Relaxed structures from a DFT study of these cases:
- an O vacancy with added SH near the interface of amorphous Al2O3 on amorphous InGaZnO4
- an O vacancy near the interface of amorphous Al2O3 on amorphous InGaZnO4

They can include metastable forms and reference structures, such as a clean host or a free molecule. Learned potentials proposed many of the starting structures, and made any amorphous part.

A periodic cell (Al52Ga20HIn20O157SZn20, charge +3), relaxed in r2SCAN:
271
Lattice="11 0 0 0 11 0 0 0 25.6374" pbc="T T T"
O 7.544 9.467 0.222
O 0.252 9.91 0.209
Ga 8.289 3.726 0.294
In 2.561 3.964 0.493
Zn 6.958 0.247 0.711
Zn 3.541 0.552 0.693
O 5.671 7.18 0.652
O 8.949 5.318 1.048
In 9.388 9.085 1.028
Ga 5.689 5.299 1.054
In 10.923 6.136 1.121
In 3.556 7.5 1.101
O 1.376 7.718 1.141
O 5.853 3.241 1.163
O 3.837 5.373 1.357
O 9.106 2.662 1.595
Zn 0.013 2.915 1.639
O 0.411 0.976 1.722
O 3.118 2.209 1.671
O 3.293 9.884 1.687
Zn 1.422 9.651 1.805
O 0.93 4.529 2.157
O 5.805 0.31 2.395
O 8.734 10.636 2.401
O 9.634 7.538 2.515
Ga 5.744 2.149 2.559
O 6.404 5.598 2.84
Zn 8.438 5.819 2.892
Ga 10.31 0.339 3.022
O 4.291 7.737 3.101
Ga 2.86 2.078 3.457
Zn 8.85 2.936 3.474
O 0.343 9.756 3.453
In 4.23 9.924 3.541
O 7.132 2.182 3.798
O 1.072 6.754 3.785
O 4.603 2.753 3.913
Zn 4.982 4.76 3.923
Ga 10.713 7.992 3.944
Ga 1.344 4.915 3.962
In 7.336 10.958 4.085
O 1.566 3.051 4.242
O 9.4 4.604 4.218
Zn 2.899 7.157 4.323
In 6.052 7.385 4.252
O 2.932 0.504 4.434
O 10.059 1.497 4.431
O 5.97 9.455 4.548
O 3.216 5.213 4.59
O 7.939 6.965 4.979
Zn 1.478 10.168 4.999
O 2.941 8.927 5.117
Ga 5.896 2.547 5.436
O 8.727 10.06 5.391
O 6.243 4.378 5.497
Zn 0.192 2.918 5.582
O 10.681 8.194 5.752
O 6.768 1.02 5.949
In 8.349 5.075 5.918
O 0.902 4.91 5.969
O 5.043 6.923 6.086
In 9.702 0.556 6.378
In 2.868 4.154 6.438
Zn 3.014 0.992 6.476
In 8.674 8.283 6.537
O 4.338 2.484 6.585
Zn 0.358 6.603 6.682
O 0.701 10.792 6.651
In 3.936 8.44 6.897
O 1.692 2.427 6.991
O 9.856 2.616 7.011
Zn 5.737 5.489 7.263
O 9.456 6.39 7.346
O 4.224 10.586 7.27
O 1.805 7.794 7.556
In 6.462 10.917 7.643
O 7.531 4.459 7.766
O 7.098 8.908 7.785
Ga 0.811 9.367 7.799
O 4.125 4.615 8.082
O 8.528 0.482 8.155
In 8.203 2.619 8.508
Ga 4.562 2.767 8.496
O 6.204 1.915 8.629
In 0.376 2.894 8.573
O 10.151 9.171 8.636
Zn 8.627 5.585 8.952
O 4.248 8.506 9.01
O 6.046 6.251 9.143
O 2.018 9.916 9.207
Ga 3.95 10.438 9.15
O 3.5 1.343 9.414
Zn 2.382 7.881 9.534
O 9.673 3.907 9.56
In 6.35 8.263 9.624
O 1.937 3.665 9.724
O 10.942 1.277 9.819
O 5.773 10.48 9.818
In 9.383 10.959 10.002
Ga 4.805 5.324 10.109
Ga 10.042 7.973 10.068
Zn 1.627 0.485 10.159
O 0.617 7.082 10.184
O 8.426 7.076 10.222
O 4.768 3.479 10.341
Zn 6.231 1.368 10.56
O 8.181 1.647 10.607
O 3.28 6.422 10.595
In 1.427 5.321 10.829
Ga 3.149 2.707 10.948
O 9.875 9.38 11.335
In 9.535 3.015 11.543
O 2.153 1.348 11.764
O 3.311 9.28 11.792
O 5.508 5.965 11.862
Zn 7.601 6.251 11.886
Ga 4.275 7.528 11.881
O 5.902 8.545 11.904
O 0.259 4.144 12.072
O 5.175 1.229 12.169
O 2.93 4.066 12.32
Zn 4.963 10.329 12.251
O 8.278 4.495 12.427
O 10.108 1.315 12.816
Ga 0.921 1.034 13.076
Ga 9.846 8.714 13.07
O 8.267 7.674 13.167
Al 1.487 3.893 13.305
Zn 4.328 5.08 13.255
Ga 2.265 8.945 13.31
O 0.559 7.908 13.405
O 3.391 7.267 13.469
Ga 5.798 1.976 13.694
Ga 6.692 8.464 13.718
O 5.667 3.807 13.789
Al 7.424 4.054 13.886
O 1.333 10.498 13.92
O 7.653 2.259 14.011
O 6.223 10.223 14.005
H 10.379 3.175 14.076
O 1.217 2.442 14.211
O 1.553 5.247 14.37
O 9.5 9.781 14.512
In 9.102 0.863 14.701
S 10.052 4.307 14.736
Al 0.748 6.781 14.793
O 7.39 5.471 14.99
O 3.172 9.254 15.01
O 5.762 7.626 15.19
O 4.175 5.702 15.283
Al 3.758 7.567 15.323
O 5.164 1.423 15.37
O 10.196 7.038 15.634
Al 6.056 10.895 15.636
Al 1.908 10.305 15.694
O 2.893 3.389 15.875
Al 2.581 5.145 15.909
Al 5.818 5.669 15.86
O 2.078 6.985 15.923
Al 1.22 2.42 16.039
Al 9.831 8.825 16
O 0.031 4.083 16.081
Al 8.543 6.366 16.136
O 7.717 0.151 16.202
O 10.326 1.755 16.204
O 2.087 0.922 16.307
O 8.196 8.162 16.344
Al 4.431 2.715 16.441
O 0.418 9.536 16.398
O 5.631 4.051 16.756
O 5.469 9.718 16.775
Al 9.539 3.235 16.934
Al 6.51 8.224 16.928
O 8.751 4.903 17.172
O 7.852 2.589 17.275
O 6.676 6.368 17.318
O 4.071 7.623 17.304
O 2.667 10.059 17.644
Al 7.131 4.137 17.688
O 2.458 5.17 17.716
Al 7.798 0.922 17.799
Al 4.175 9.277 17.879
O 4.152 1.879 17.951
O 1.306 2.564 18.003
Al 0.915 9.476 18.13
Al 2.511 0.958 18.154
Al 2.732 6.839 18.23
O 1.33 7.823 18.557
O 10.175 8.975 18.639
O 6.361 0.414 18.662
O 9.28 0.643 18.728
O 9.992 3.254 18.651
Al 1.26 4.27 18.674
O 6.749 8.466 18.707
O 0.845 0.153 18.849
O 0.044 5.536 18.842
Al 10.794 1.695 18.888
Al 7.17 6.735 19.134
O 8.914 6.691 19.247
Al 9.37 4.891 19.274
Al 10.671 7.281 19.257
O 7.377 4.642 19.352
Al 5.016 1.43 19.503
O 4.513 9.278 19.643
Al 9.435 10.164 19.709
Al 6.331 9.893 19.845
O 3.247 0.783 19.903
O 3.431 6.663 19.879
O 1.947 4.151 20.325
O 5.916 6.336 20.324
O 5.905 2.731 20.45
O 0.465 1.849 20.541
O 7.944 10.138 20.552
Al 4.806 7.694 20.731
Al 0.985 0.111 20.773
Al 6.093 4.566 20.803
O 2.022 9.649 20.827
O 5.496 0.287 20.907
O 9.724 4.649 20.996
O 0.053 7.36 20.984
Al 3.717 10.367 20.995
Al 2.949 5.447 21.054
O 10.42 10.341 21.111
Al 1.338 2.964 21.518
O 6.17 8.715 21.451
O 4.359 4.541 21.651
Al 6.544 1.6 21.827
Al 1.61 8.091 21.765
Al 0.021 5.718 21.864
O 3.588 8.193 21.992
O 1.81 6.233 22.137
O 8.209 2.296 22.243
Al 7.543 9.563 22.18
O 7.138 4.822 22.298
Al 8.795 4.129 22.414
O 2.703 2.397 22.522
O 1.018 0.369 22.572
O 0.483 3.973 22.636
O 3.84 10.859 22.794
Al 4.129 3.347 22.944
Al 10.579 10.191 22.902
O 6.953 0.067 23.023
O 9.032 9.04 23.008
O 5.582 2.358 23.142
O 9.772 5.889 23.144
Al 2.47 0.808 23.343
O 0.725 8.775 23.263
O 4.986 6.408 23.601
Al 4.124 7.889 23.635
Al 6.545 5.743 23.703
Al 9.257 7.425 23.781
Al 5.326 10.805 23.779
Al 8.672 1.679 23.863
O 9.982 0.511 24.179
O 9.302 3.495 24.175
O 7.55 7.146 24.188
O 5.35 9.093 24.241
Al 0.081 3.94 24.321
O 4.049 3.468 24.705
O 2.823 8.061 24.785
O 2.139 0.531 25.003
Al 5.706 2.632 25.027
Al 1.033 8.375 25.01
O 6.684 4.589 25.077
O 7.493 1.935 25.19
O 0.992 5.16 25.186
O 10.247 7.652 25.241
Al 6.539 8.204 25.203
O 5.191 0.794 25.262
O 0.582 2.587 25.336
Al 0.424 0.753 25.493

A periodic cell (Al52Ga20HIn20O157SZn20, charge +2, net moment 1 μB), relaxed in r2SCAN:
271
Lattice="11 0 0 0 11 0 0 0 25.6374" pbc="T T T"
O 7.554 9.466 0.24
O 0.267 9.909 0.222
Ga 8.294 3.72 0.302
In 2.565 3.95 0.493
O 5.668 7.171 0.64
Zn 6.973 0.249 0.738
Zn 3.565 0.547 0.705
In 9.398 9.088 1.037
Ga 5.691 5.293 1.057
O 8.941 5.314 1.059
In 10.919 6.136 1.144
In 3.559 7.492 1.121
O 5.857 3.243 1.173
O 1.38 7.715 1.16
O 3.838 5.362 1.364
O 9.106 2.66 1.615
O 0.41 0.971 1.737
O 3.114 2.204 1.681
Zn 0.011 2.91 1.659
O 3.293 9.884 1.705
Zn 1.423 9.651 1.825
O 0.92 4.525 2.173
O 5.792 0.311 2.407
O 8.718 10.641 2.407
O 9.612 7.535 2.522
Ga 5.734 2.15 2.57
O 6.388 5.601 2.848
Zn 8.417 5.815 2.899
Ga 10.293 0.342 3.029
O 4.28 7.729 3.115
Ga 2.832 2.071 3.466
Zn 8.831 2.934 3.492
O 0.315 9.748 3.454
In 4.215 9.925 3.564
O 7.116 2.179 3.813
O 1.046 6.753 3.78
O 4.575 2.75 3.913
Zn 4.95 4.762 3.922
Ga 1.32 4.912 3.976
Ga 10.684 7.984 3.956
In 7.319 10.965 4.107
O 9.367 4.609 4.231
O 1.541 3.045 4.258
Zn 2.875 7.148 4.324
In 6.032 7.378 4.282
O 2.9 0.496 4.441
O 10.041 1.492 4.441
O 3.186 5.208 4.601
O 5.959 9.448 4.553
O 7.915 6.968 5.009
Zn 1.453 10.155 4.997
O 2.913 8.913 5.117
O 8.705 10.075 5.42
Ga 5.821 2.547 5.453
O 6.195 4.37 5.494
Zn 0.147 2.93 5.592
O 10.642 8.185 5.758
O 6.661 1.004 5.944
In 8.31 5.068 5.934
O 0.863 4.922 5.964
O 5.003 6.913 6.103
In 9.694 0.566 6.407
Zn 2.918 0.992 6.514
In 2.814 4.151 6.458
O 4.256 2.48 6.594
In 8.648 8.292 6.575
Zn 0.308 6.6 6.704
O 0.696 10.787 6.653
In 3.881 8.423 6.912
O 1.607 2.448 7.013
O 9.771 2.643 6.986
Zn 5.688 5.479 7.287
O 4.151 10.573 7.273
O 9.417 6.375 7.373
O 1.754 7.787 7.57
In 6.387 10.91 7.645
O 7.452 4.471 7.762
O 7.031 8.901 7.782
Ga 0.771 9.371 7.819
O 8.444 0.483 8.13
O 4.079 4.604 8.098
In 8.11 2.613 8.493
Ga 4.461 2.753 8.526
O 6.113 1.92 8.647
In 0.277 2.934 8.603
O 10.082 9.14 8.587
Zn 8.562 5.559 8.979
O 4.192 8.499 9.015
O 5.975 6.236 9.18
O 1.958 9.887 9.246
Ga 3.886 10.429 9.157
O 3.419 1.321 9.393
O 10.902 1.168 9.603
O 9.536 3.858 9.552
Zn 2.316 7.875 9.553
In 6.285 8.255 9.625
O 1.908 3.696 9.68
O 5.711 10.466 9.826
Ga 9.958 7.972 10.047
In 9.308 10.967 9.98
Zn 1.576 0.511 10.139
Ga 4.726 5.317 10.138
O 0.526 7.077 10.217
O 8.336 7.098 10.196
O 4.65 3.474 10.394
Zn 6.134 1.353 10.579
O 8.083 1.597 10.592
O 3.2 6.427 10.586
In 1.363 5.318 10.836
Ga 3.027 2.761 10.995
O 9.77 9.396 11.283
In 9.312 2.962 11.629
O 2.069 1.38 11.742
O 0.144 3.899 11.812
O 3.286 9.252 11.834
O 5.382 5.933 11.897
Zn 7.452 6.308 11.857
Ga 4.197 7.487 11.921
O 5.85 8.493 11.921
O 5.017 1.202 12.15
O 7.998 4.51 12.233
Zn 4.952 10.293 12.267
O 2.712 4.162 12.392
O 10.105 1.205 12.742
Ga 0.904 1.103 13.126
Ga 9.741 8.868 13.053
Al 1.154 3.892 13.232
H 10.758 5.513 13.208
O 8.234 7.713 13.16
Zn 4.216 5.037 13.345
Ga 2.227 9.011 13.335
O 0.487 8.176 13.426
O 3.297 7.168 13.485
O 0.66 5.599 13.564
Ga 5.669 1.967 13.655
O 7.516 2.135 13.718
Al 7.418 4.006 13.833
Ga 6.632 8.423 13.753
O 5.614 3.802 13.854
O 6.18 10.18 14.028
O 1.455 10.623 13.97
O 1.287 2.525 14.235
S 9.665 3.817 14.52
O 9.453 9.912 14.516
In 9.082 1.032 14.655
Al 0.621 6.949 14.72
O 7.373 5.482 14.952
O 3.038 9.108 15.079
O 5.691 7.573 15.198
Al 3.658 7.429 15.336
O 5.196 1.391 15.373
O 4.112 5.629 15.405
O 10.115 7.145 15.55
O 1.962 6.66 15.734
Al 1.915 10.336 15.731
Al 6.111 10.892 15.652
O 3.051 3.36 15.902
Al 5.803 5.615 15.857
Al 8.534 6.407 16.046
Al 9.766 8.924 15.978
O 10.476 1.927 16.126
Al 1.376 2.498 16.079
O 7.765 0.25 16.192
Al 2.497 5.004 16.242
O 2.139 0.942 16.332
O 8.137 8.211 16.293
O 0.395 9.562 16.399
Al 4.561 2.687 16.469
O 0.741 4.202 16.532
Al 9.867 3.538 16.815
O 5.758 4.006 16.766
O 5.474 9.712 16.779
Al 6.478 8.195 16.921
O 8.1 2.696 17.247
O 8.88 5.061 17.179
O 6.675 6.358 17.312
O 3.953 7.621 17.309
Al 7.288 4.18 17.643
O 2.67 10.079 17.652
Al 7.897 1.049 17.782
Al 4.165 9.273 17.877
O 4.246 1.842 17.962
O 2.635 5.186 17.98
Al 0.917 9.499 18.134
Al 2.573 0.969 18.197
O 1.467 2.449 18.169
Al 2.772 6.857 18.426
Al 1.142 4.267 18.544
O 10.234 3.385 18.603
O 1.36 7.864 18.572
O 10.177 9.009 18.646
O 6.472 0.465 18.651
O 9.358 0.727 18.732
O 6.748 8.458 18.691
O 0.855 0.121 18.919
Al 10.893 1.739 18.915
O 0.063 5.662 18.867
Al 7.191 6.741 19.137
O 7.451 4.659 19.332
Al 9.425 4.974 19.295
Al 10.677 7.347 19.305
O 8.916 6.756 19.361
Al 5.086 1.424 19.508
O 4.55 9.281 19.642
Al 9.485 10.235 19.707
Al 6.38 9.906 19.811
O 3.317 0.77 19.925
O 3.453 6.738 20.037
O 1.842 4.216 20.338
O 5.933 6.327 20.32
O 5.961 2.736 20.459
O 7.985 10.152 20.532
O 0.44 1.83 20.614
Al 0.992 0.101 20.812
Al 6.129 4.563 20.788
Al 4.862 7.705 20.799
O 5.567 0.28 20.903
O 2.045 9.655 20.863
O 9.767 4.646 21.003
O 0.108 7.381 21.024
Al 3.748 10.349 21.017
Al 2.934 5.419 21.078
O 10.427 10.331 21.149
Al 1.326 2.994 21.511
O 6.235 8.711 21.457
O 4.367 4.516 21.636
Al 6.585 1.607 21.829
Al 1.655 8.101 21.802
Al 0.072 5.72 21.872
O 3.646 8.298 22.037
O 1.858 6.251 22.204
Al 7.593 9.583 22.164
O 8.243 2.307 22.257
O 7.164 4.825 22.297
Al 8.832 4.147 22.421
O 2.696 2.406 22.519
O 1.036 0.341 22.616
O 0.495 3.981 22.672
O 3.883 10.907 22.805
Al 4.141 3.328 22.932
Al 10.601 10.182 22.933
O 7.001 0.077 23.035
O 9.051 9.041 23.033
O 5.602 2.349 23.146
O 9.79 5.891 23.142
O 0.745 8.768 23.297
Al 2.489 0.82 23.354
O 5.013 6.436 23.556
Al 6.56 5.745 23.697
Al 4.149 7.914 23.664
Al 9.275 7.421 23.789
Al 5.365 10.826 23.787
Al 8.686 1.679 23.875
O 9.995 0.516 24.208
O 9.314 3.502 24.2
O 7.57 7.136 24.207
Al 0.09 3.946 24.346
O 5.373 9.115 24.265
O 4.057 3.462 24.698
O 2.844 8.059 24.813
O 2.161 0.545 25.019
Al 5.72 2.641 25.03
Al 1.047 8.366 25.032
O 6.676 4.584 25.073
O 7.507 1.943 25.202
O 0.997 5.167 25.212
Al 6.558 8.204 25.211
O 5.216 0.802 25.28
O 10.255 7.648 25.258
O 0.599 2.593 25.36
Al 0.442 0.754 25.504

A periodic cell (Al52Ga20HIn20O157SZn20, charge +2, net moment 1 μB), relaxed in r2SCAN:
271
Lattice="11 0 0 0 11 0 0 0 25.6374" pbc="T T T"
O 7.575 9.488 0.228
O 0.283 9.924 0.248
Ga 8.311 3.764 0.324
In 2.587 3.958 0.506
Zn 6.988 0.267 0.73
Zn 3.565 0.548 0.698
O 5.703 7.187 0.662
In 9.413 9.103 1.048
Ga 5.7 5.303 1.081
O 8.974 5.342 1.11
In 3.582 7.517 1.095
O 5.856 3.244 1.18
In 10.954 6.155 1.187
O 1.4 7.73 1.162
O 3.847 5.385 1.356
O 9.104 2.675 1.614
O 3.327 9.84 1.634
O 3.103 2.212 1.665
Zn 0.006 2.912 1.651
O 0.42 0.983 1.752
Zn 1.451 9.658 1.854
O 0.936 4.493 2.201
O 5.804 0.313 2.382
O 8.744 10.658 2.415
O 9.62 7.577 2.545
Ga 5.752 2.15 2.582
O 6.385 5.576 2.874
Zn 8.436 5.848 2.953
Ga 10.317 0.346 3.057
O 4.277 7.715 3.104
Ga 2.821 2.058 3.454
Zn 8.821 2.929 3.493
O 0.347 9.767 3.488
In 4.236 9.909 3.521
O 0.992 6.731 3.749
O 7.127 2.151 3.825
O 4.566 2.74 3.907
Zn 4.932 4.75 3.945
Ga 1.306 4.891 3.998
Ga 10.698 8.025 3.984
In 7.319 10.961 4.097
Zn 2.822 7.148 4.242
O 2.917 0.428 4.255
O 9.351 4.582 4.27
In 6.014 7.352 4.28
O 1.605 3.032 4.377
O 10.069 1.511 4.466
O 5.984 9.419 4.504
O 3.167 5.226 4.611
O 7.913 6.924 4.978
Zn 1.543 10.255 5.002
O 2.881 8.874 5.09
O 8.724 10.087 5.409
Ga 5.702 2.496 5.491
O 6.133 4.309 5.533
Zn 0.098 2.97 5.65
O 10.627 8.185 5.797
O 6.574 0.968 5.934
O 0.82 4.917 5.941
In 8.247 5.02 5.95
O 5.034 6.861 6.12
In 9.691 0.585 6.413
In 2.767 4.098 6.431
In 8.612 8.276 6.537
O 4.145 2.419 6.627
Zn 0.229 6.549 6.719
O 0.747 10.807 6.693
In 3.817 8.319 6.872
Zn 2.746 0.966 6.986
O 9.709 2.652 7.046
O 1.485 2.533 7.171
Zn 5.629 5.401 7.318
O 4.107 10.422 7.254
O 9.348 6.343 7.378
O 1.703 7.703 7.545
In 6.285 10.866 7.614
O 6.981 8.87 7.708
O 7.4 4.434 7.788
Ga 0.735 9.294 7.766
O 8.374 0.459 8.089
O 3.987 4.55 8.141
In 8.037 2.574 8.523
O 10.037 9.122 8.55
Ga 4.34 2.696 8.613
O 6.02 1.897 8.701
In 0.184 3.061 8.742
Zn 8.505 5.522 9.003
O 4.099 8.342 9.001
O 3.257 1.151 9.067
O 5.86 6.143 9.221
Ga 3.798 10.246 9.154
O 1.861 9.786 9.264
Zn 2.182 7.688 9.513
In 6.213 8.181 9.506
O 9.398 3.827 9.675
O 10.823 1.251 9.756
O 5.633 10.358 9.768
O 1.693 3.915 9.908
In 9.304 10.875 9.876
Zn 1.56 0.541 10.014
Ga 9.882 7.945 10.028
Ga 4.502 5.265 10.101
O 8.219 7.129 10.122
O 0.371 6.947 10.155
Zn 6.096 1.195 10.547
O 4.378 3.41 10.46
O 8.043 1.458 10.582
O 3.051 6.39 10.695
Ga 2.715 2.999 11.226
O 9.733 9.363 11.25
In 1.093 5.404 11.329
O 2.185 1.306 11.65
In 9.382 2.608 11.662
Zn 7.212 6.553 11.775
O 3.376 9.28 11.802
O 5.289 5.854 11.871
Ga 4.181 7.465 11.885
O 5.911 8.375 11.967
O 0.122 3.537 12.061
O 5.214 1.118 12.217
O 8.196 4.837 12.266
Zn 4.995 10.233 12.376
H 9.078 5.19 12.477
O 2.557 4.16 12.709
O 10.148 0.907 12.793
Ga 0.99 1.027 13.005
Ga 9.806 8.909 13.047
O 8.3 7.737 13.168
O 0.438 5.627 13.342
Ga 2.305 9.005 13.325
Zn 4.203 4.966 13.353
O 0.542 8.217 13.37
O 7.789 2.317 13.533
O 3.307 7.258 13.47
Ga 5.894 2.004 13.616
O 5.751 3.833 13.745
Al 0.875 3.919 13.695
Al 7.485 4.197 13.823
Ga 6.72 8.416 13.809
O 1.562 10.6 13.946
O 6.279 10.172 14.047
O 1.183 2.282 14.262
Al 0.633 6.849 14.541
S 9.561 3.663 14.645
O 9.515 9.856 14.589
In 9.396 0.966 14.799
O 7.402 5.591 14.96
O 3.205 9.186 15.074
O 5.402 1.457 15.337
O 4.168 5.672 15.32
Al 3.671 7.477 15.309
O 5.764 7.601 15.255
O 0.931 4.273 15.634
O 1.995 6.732 15.622
O 10.216 7.111 15.551
Al 2.026 10.353 15.701
Al 6.209 10.903 15.652
O 3.173 3.356 15.839
Al 5.834 5.723 15.866
Al 1.488 2.485 16.028
Al 8.643 6.408 16.033
Al 9.905 8.86 16.015
Al 2.557 5.033 16.054
O 7.855 0.321 16.192
O 2.286 0.948 16.327
Al 4.662 2.708 16.432
O 8.246 8.18 16.359
O 0.506 9.585 16.385
O 10.598 1.838 16.552
O 5.791 4.078 16.713
O 5.577 9.726 16.795
Al 9.63 3.343 16.907
Al 6.58 8.208 16.955
O 8.891 5.03 17.162
O 3.985 7.609 17.289
O 7.993 2.713 17.399
O 6.693 6.354 17.378
Al 7.243 4.293 17.683
O 2.762 10.09 17.663
Al 7.9 1.024 17.832
O 2.516 5.193 17.826
O 4.355 1.883 17.936
Al 4.236 9.26 17.858
O 1.572 2.598 18.033
Al 1.011 9.53 18.11
Al 2.669 1.016 18.151
Al 2.777 6.837 18.366
O 10.312 3.448 18.567
O 1.407 7.888 18.57
O 10.242 9.047 18.619
O 6.489 0.434 18.672
Al 10.947 1.727 18.659
Al 1.221 4.276 18.711
O 6.792 8.469 18.726
O 0.942 0.179 18.828
O 9.367 0.734 18.756
O 0.129 5.681 18.884
Al 7.237 6.761 19.184
Al 9.476 5.007 19.289
O 8.977 6.786 19.329
Al 10.737 7.385 19.295
O 7.491 4.718 19.372
Al 5.143 1.458 19.504
O 4.578 9.293 19.643
Al 9.505 10.241 19.699
Al 6.402 9.912 19.842
O 3.371 0.838 19.886
O 3.488 6.693 19.974
O 0.508 1.896 20.445
O 1.921 4.222 20.386
O 5.97 6.359 20.362
O 6.013 2.764 20.466
O 8.016 10.146 20.548
Al 1.012 0.175 20.741
Al 6.165 4.592 20.828
Al 4.867 7.727 20.777
O 5.587 0.311 20.91
O 2.083 9.726 20.855
O 9.802 4.681 20.998
O 0.141 7.425 21.021
Al 3.78 10.424 20.979
Al 2.982 5.457 21.119
O 10.478 10.36 21.11
Al 1.329 2.968 21.518
O 6.233 8.743 21.472
O 4.412 4.546 21.662
Al 6.619 1.628 21.849
Al 1.68 8.156 21.802
Al 0.093 5.757 21.879
O 3.637 8.247 22.02
O 1.864 6.271 22.208
Al 7.609 9.595 22.181
O 8.28 2.326 22.276
O 7.205 4.845 22.324
Al 8.877 4.174 22.432
O 1.03 0.467 22.548
O 2.729 2.433 22.517
O 0.49 3.972 22.67
O 3.888 10.911 22.785
Al 4.169 3.349 22.946
Al 10.631 10.24 22.901
O 7.004 0.086 23.037
O 9.088 9.069 23.02
O 9.812 5.925 23.136
O 5.631 2.376 23.151
Al 2.498 0.839 23.334
O 0.788 8.852 23.293
O 5.036 6.435 23.593
Al 6.591 5.762 23.724
Al 4.158 7.907 23.656
Al 9.296 7.453 23.793
Al 5.367 10.826 23.781
Al 8.721 1.715 23.9
O 10.025 0.536 24.204
O 9.335 3.535 24.223
O 7.591 7.168 24.206
O 5.373 9.116 24.264
Al 0.118 3.949 24.359
O 4.081 3.478 24.707
O 2.843 8.049 24.789
O 2.164 0.534 24.992
Al 5.732 2.638 25.043
Al 1.059 8.398 25.035
O 6.714 4.614 25.108
O 7.52 1.954 25.206
O 1.009 5.168 25.238
Al 6.569 8.223 25.219
O 5.216 0.81 25.265
O 10.284 7.667 25.254
O 0.615 2.591 25.364
Al 0.461 0.758 25.519
